Relaxed point defects in Li8Cd4SbInSn2Te16 (Pm)

Each is one defect in a periodic cell, named by the atoms that it adds and removes. Nearby atoms may have rearranged, and its site needn't be the most stable one. Unless it was free, the lattice is the bulk crystal's, which may come from another functional.

One interstitial Ag atom (AgCd8In2Li16Sb2Sn4Te32), relaxed in r2SCAN+rVV10 with the lattice free:
65
Lattice="0.0218 -8.9702 -7.4212 0.0245 8.9868 -7.4414 15.6133 -0.0225 22.245" pbc="T T T"
Sb 1.416 -0.049 -11.249
Te 1.451 -0.023 -8.447
Te 1.352 -4.528 -8.281
Te 1.399 4.444 -8.286
Li 2.597 -2.315 -7.492
Li 2.644 2.237 -7.478
Te 2.662 -6.696 -4.719
Te 2.685 -2.366 -4.721
Te 6.574 -0.024 -4.661
Te 2.712 2.295 -4.705
Te 2.705 6.604 -4.718
Li 5.308 -2.264 -3.772
Sb 1.419 -0.028 -3.801
Li 5.308 2.184 -3.733
Cd 1.101 -4.533 -3.599
Cd 1.081 4.449 -3.629
Te 5.193 -6.763 -1.023
Te 5.194 -2.31 -1.024
Te 1.423 -0.061 -0.996
Te 9.293 -0.05 -0.983
Te 5.187 2.218 -0.99
Te 5.183 6.664 -0.998
Sn 6.549 -4.536 -0.1
Cd 6.655 -0.053 -0.072
Li 2.579 2.232 -0.068
Li 2.617 -2.329 -0.048
Sn 6.527 4.443 -0.047
Te 6.35 -4.537 2.67
Te 10.544 2.125 2.714
Te 6.448 4.438 2.715
Te 10.54 -2.286 2.78
Te 6.557 -0.064 2.769
Cd 8.96 -4.543 3.625
Li 5.273 2.173 3.648
Cd 9.126 4.439 3.632
Li 5.28 -2.267 3.7
Sn 9.149 -0.053 3.701
Te 12.972 -2.394 6.395
Te 12.921 2.221 6.446
Te 9.108 -4.538 6.485
Te 9.264 -0.052 6.457
Te 9.142 4.438 6.485
Cd 14.356 -0.034 7.172
Li 10.381 -6.774 7.409
Li 10.419 -2.308 7.391
Cd 6.623 -0.051 7.362
Li 10.396 2.209 7.426
Li 10.401 6.663 7.433
Te 10.511 -2.236 10.139
Te 14.402 -0.144 10.069
Te 14.135 -4.516 10.209
Te 10.523 2.174 10.196
Te 14.169 4.536 10.151
Sn 9.125 -0.055 11.124
Ag 13.273 2.095 11.131
Li 13.208 6.901 11.096
Li 13.106 -6.78 11.201
Li 13.074 -2.27 11.2
Li 12.045 4.391 12.137
Te 12.897 -2.345 13.876
Te 12.943 2.24 13.9
Cd 14.354 -0.112 14.616
In 14.327 -4.556 14.778
In 14.418 4.427 14.885
Te 14.427 0.063 17.502
